Relaxed point defects in As2Se2S (C2/m)

Each is one defect in a periodic cell, named by the atoms that it adds and removes. Nearby atoms may have rearranged, and its site needn't be the most stable one. Unless it was free, the lattice is the bulk crystal's, which may come from another functional.

P in place of one S atom (As20PS9Se20, charge -1), loosely relaxed in r2SCAN+rVV10:
50
Lattice="-0.9643 0 9.4058 6.8652 -9.181 0.0004 6.8652 9.181 0.0004" pbc="T T T"
S 4.861 -5.483 0.44
S 4.843 -1.842 0.378
S 11.716 -0.011 0.421
S 4.83 1.852 0.382
S 4.84 5.482 0.447
As 2.641 -1.75 1.103
As 2.626 1.744 1.108
As 9.581 -0.009 1.232
As 9.585 -3.704 1.297
As 9.608 3.687 1.282
Se 6.921 -7.355 2.594
Se 6.902 -3.663 2.638
Se 6.919 0.004 2.616
Se 6.917 3.66 2.624
Se 6.933 7.341 2.591
Se 10.202 -1.819 3.128
Se 3.34 0.001 3.124
Se 10.209 1.816 3.13
Se 3.337 -3.735 3.237
Se 3.322 3.736 3.217
As 1.062 -0.004 3.921
As 7.913 -5.51 3.958
As 7.912 -1.833 3.951
As 7.918 1.836 3.95
As 7.924 5.498 3.957
As 4.829 -5.502 5.421
As 4.836 -1.827 5.377
As 4.843 1.836 5.394
As 4.835 5.509 5.447
As 11.788 -0.005 5.489
Se 9.428 -3.65 6.297
Se 2.566 -1.83 6.284
Se 9.483 0.005 6.313
Se 2.565 1.835 6.279
Se 9.435 3.65 6.307
Se 5.828 -3.66 6.732
Se 5.859 0.002 6.684
Se 5.864 -7.329 6.802
Se 5.825 3.667 6.764
Se 5.868 7.327 6.822
As 3.161 -0.003 8.101
As 3.235 -3.633 8.214
As 10.065 -1.858 8.194
As 10.075 1.853 8.179
As 3.217 3.629 8.221
S 7.918 -5.529 9.009
S 7.935 -1.849 9.019
P 0.992 -0.007 8.991
S 7.947 1.864 9.02
S 7.94 5.522 9.003

P in place of one S atom (As20PS9Se20, charge +1), loosely relaxed in r2SCAN+rVV10:
50
Lattice="-0.9643 0 9.4058 6.8652 -9.181 0.0004 6.8652 9.181 0.0004" pbc="T T T"
S 4.601 1.753 0.333
S 4.752 -1.863 0.383
S 4.857 -5.462 0.475
S 11.74 -0.015 0.501
S 4.879 5.393 0.472
As 2.444 1.9 0.944
As 2.582 -1.856 1.189
As 9.563 0.086 1.215
As 9.648 -3.526 1.25
As 9.58 3.686 1.305
Se 6.882 -0.017 2.522
Se 6.887 3.609 2.557
Se 6.867 7.336 2.625
Se 6.905 -3.673 2.698
Se 6.875 -7.254 2.814
Se 3.277 -0.029 3.014
Se 10.178 -1.829 3.102
Se 10.174 1.765 3.137
Se 3.259 -3.743 3.189
Se 3.391 3.629 3.29
As 7.865 -1.805 3.943
As 7.843 1.787 3.908
As 7.817 5.477 3.95
As 1.078 -0.018 3.964
As 7.89 -5.443 4.141
As 4.447 5.129 5.009
As 4.84 1.648 5.315
As 4.824 -5.417 5.414
As 4.894 -1.845 5.37
As 12.154 0.133 5.786
Se 2.585 -1.904 6.212
Se 2.55 1.754 6.219
Se 9.331 -3.697 6.28
Se 9.417 3.614 6.312
Se 9.759 -0.035 6.36
Se 5.723 3.58 6.475
Se 5.903 -0.068 6.726
Se 5.827 -3.622 6.759
Se 5.98 -7.031 6.883
Se 6.344 7.954 7.577
As 3.177 -0.102 7.931
As 3.189 3.655 8.129
As 10.099 1.942 8.157
As 3.217 -3.672 8.267
As 10.278 -1.71 8.304
S 7.883 -5.497 8.877
P 0.981 -0.127 8.875
S 8.089 -1.858 8.952
S 7.974 1.825 8.968
S 7.9 5.415 9.012

P in place of one S atom (As20PS9Se20, charge +3), loosely relaxed in r2SCAN+rVV10:
50
Lattice="-0.9643 0 9.4058 6.8652 -9.181 0.0004 6.8652 9.181 0.0004" pbc="T T T"
S 4.963 -5.606 0.234
S 4.789 -1.751 0.322
S 13.55 0.163 0.295
S 4.787 1.838 0.45
S 4.749 5.496 0.469
As 9.397 0.067 1.021
As 2.626 1.861 1.146
As 9.644 3.553 1.18
As 9.505 -3.661 1.285
As 2.628 -1.825 1.381
Se 7.272 0.005 2.237
Se 6.885 -7.469 2.451
Se 6.785 -3.659 2.554
Se 7.111 3.73 2.669
Se 7.029 7.242 2.722
Se 3.069 3.594 3.026
Se 10.123 -2.062 3.162
Se 3.286 0.04 3.163
Se 10.321 1.801 3.16
Se 3.499 -3.702 3.53
As 7.695 -5.493 3.874
As 7.867 -1.855 3.873
As 8.09 1.853 3.932
As 1.027 -0.004 3.991
As 7.981 5.461 4.181
As 4.62 -5.381 5.204
As 4.627 -1.908 5.285
As 11.701 -0.055 5.435
As 4.954 1.906 5.533
As 4.872 5.466 5.547
Se 9.406 -0.135 6.149
Se 2.625 1.972 6.186
Se 2.42 -1.793 6.331
Se 9.352 3.538 6.341
Se 9.345 -3.624 6.471
Se 5.721 -3.637 6.577
Se 5.659 -7.362 6.834
Se 5.79 7.281 6.831
Se 5.853 3.721 6.941
Se 5.589 0.039 7.01
As 3.266 0.093 7.941
As 9.899 -1.828 8.041
As 10.354 1.95 8.018
As 3.188 -3.499 8.258
As 3.216 3.683 8.313
S 7.753 -1.696 8.948
S 7.869 -5.669 8.98
S 7.932 5.482 9.095
S 7.736 1.925 9.217
P 0.773 -0.134 9.298

P in place of one S atom (As20PS9Se20, atomic moments summing to 0.7 μB), loosely relaxed in r2SCAN+rVV10:
50
Lattice="-0.9643 0 9.4058 6.8652 -9.181 0.0004 6.8652 9.181 0.0004" pbc="T T T"
S 4.864 -5.501 0.427
S 4.885 -1.831 0.356
S 11.71 -0.013 0.408
S 4.872 1.839 0.353
S 4.845 5.488 0.427
As 2.701 -1.766 1.102
As 2.689 1.762 1.094
As 9.577 -0.008 1.23
As 9.587 -3.688 1.278
As 9.604 3.674 1.269
Se 6.964 7.341 2.549
Se 6.956 -7.36 2.556
Se 6.897 -3.673 2.614
Se 6.919 0 2.594
Se 6.907 3.667 2.601
Se 10.204 -1.833 3.108
Se 10.207 1.823 3.111
Se 3.329 -3.707 3.196
Se 3.363 -0.002 3.161
Se 3.321 3.703 3.181
As 7.901 -5.515 3.937
As 7.907 -1.84 3.928
As 1.077 -0.008 3.913
As 7.908 1.837 3.926
As 7.904 5.502 3.937
As 4.857 -5.504 5.436
As 4.859 -1.823 5.392
As 4.859 1.826 5.398
As 4.853 5.499 5.447
As 11.783 -0.004 5.478
Se 9.431 -3.67 6.286
Se 2.577 -1.837 6.285
Se 9.474 -0.001 6.302
Se 2.572 1.825 6.278
Se 9.443 3.668 6.298
Se 5.887 0.002 6.688
Se 5.864 -7.341 6.813
Se 5.841 -3.668 6.757
Se 5.831 3.666 6.779
Se 5.854 7.332 6.826
As 3.184 -0.005 8.092
As 3.256 -3.632 8.189
As 10.059 -1.85 8.184
As 10.075 1.851 8.173
As 3.238 3.631 8.186
S 7.931 -5.583 9.029
S 7.928 -1.846 9.017
P 1.004 -0.008 9.011
S 7.944 1.855 9.018
S 7.954 5.572 9.026

P in place of one S atom (As20PS9Se20, charge +2, atomic moments summing to 0.6 μB), loosely relaxed in r2SCAN+rVV10:
50
Lattice="-0.9643 0 9.4058 6.8652 -9.181 0.0004 6.8652 9.181 0.0004" pbc="T T T"
S 4.859 -5.579 0.293
S 4.822 -1.848 0.411
S 4.749 5.558 0.392
S 4.787 1.859 0.46
As 9.476 0.027 1.047
As 2.644 1.838 1.343
As 9.565 3.601 1.297
As 9.494 -3.695 1.371
As 2.668 -1.896 1.368
Se 7.323 -0.013 2.287
Se 6.892 -7.358 2.48
Se 6.94 7.305 2.527
Se 6.885 -3.652 2.637
Se 7.008 3.665 2.605
Se 10.25 -1.917 3.131
Se 10.296 1.856 3.109
Se 3.253 0.03 3.172
Se 3.196 3.721 3.26
Se 3.327 -3.707 3.386
As 7.734 -5.517 3.949
As 0.916 -0.005 3.893
As 8.038 -1.83 3.991
As 8.08 1.837 3.97
As 7.865 5.487 4.005
As 4.733 -5.391 5.305
As 4.837 -1.789 5.447
As 11.608 -0.025 5.404
As 4.802 5.44 5.404
As 4.878 1.857 5.497
Se 9.326 -0.034 6.121
Se 2.497 -1.806 6.307
Se 2.518 1.86 6.313
Se 9.377 3.607 6.33
Se 9.374 -3.622 6.358
Se 5.778 -3.639 6.724
Se 5.637 -7.287 6.805
Se 5.793 3.679 6.841
Se 5.693 7.286 6.781
Se 5.774 0.027 6.855
As 3.072 0.008 7.969
As 9.942 -1.996 8.149
As 10.142 1.988 8.072
As 3.19 -3.527 8.307
As 3.152 3.552 8.335
S 12.771 -0.001 9.049
S 7.853 -5.608 9.099
S 7.759 -1.812 9.056
S 7.901 5.572 9.093
S 7.768 1.895 9.165
P 0.991 -0.043 9.324

One As vacancy (As23S12Se24), relaxed in r2SCAN+rVV10:
59
Lattice="0 11.0171 0 -5.9009 -5.5086 -9.4062 -7.8295 5.5086 9.4054" pbc="T T T"
Se -5.794 -3.404 -7.099
Se -5.772 0.253 -6.827
Se -5.402 4.114 -6.256
As -4.944 -1.756 -5.57
As -4.655 1.864 -5.359
As -7.928 -1.85 -4
As -7.932 1.815 -3.951
As -7.872 5.464 -4.042
Se -10.2 1.831 -3.153
Se -10.162 5.493 -3.179
Se -10.218 9.123 -3.15
Se -3.362 0.005 -3.081
Se -3.373 7.332 -3.133
Se -3.351 3.633 -3.038
Se -6.892 7.318 -2.734
Se -6.965 -0.039 -2.583
Se -6.94 3.659 -2.59
As -9.665 7.26 -1.457
As -2.705 1.85 -1.257
As -2.719 5.514 -1.227
As -2.717 9.151 -1.224
As -9.488 0.086 -1.1
As -9.456 3.534 -1.122
S -11.717 7.181 -0.547
S -4.843 1.828 -0.437
S -4.897 5.539 -0.416
S -4.88 9.15 -0.422
S -11.793 0.074 -0.327
S -11.721 3.546 -0.329
S -8.683 1.81 0.264
S -2.039 3.748 0.386
S -8.809 5.379 0.401
S -2.011 7.362 0.387
S -8.853 9.333 0.444
S -1.996 10.933 0.437
As -4.188 3.686 1.206
As -10.953 5.485 1.212
As -4.193 7.348 1.197
As -10.987 9.211 1.206
As -4.132 11.012 1.237
As -11.379 1.825 1.289
Se -6.783 7.339 2.595
Se -6.792 3.635 2.675
Se -6.794 11.026 2.682
Se -3.466 1.833 3.036
Se -10.266 7.337 3.043
Se -3.52 5.493 3.083
Se -3.518 9.178 3.09
Se -10.442 3.709 3.191
Se -11.131 10.685 3.28
As -5.79 5.503 3.965
As -5.793 9.162 3.972
As -5.718 12.843 4.018
As -8.95 5.481 5.381
As -8.911 9.17 5.444
As -8.938 12.809 5.438
Se -7.881 7.329 6.708
Se -7.919 14.653 6.727
Se -7.911 10.984 6.813
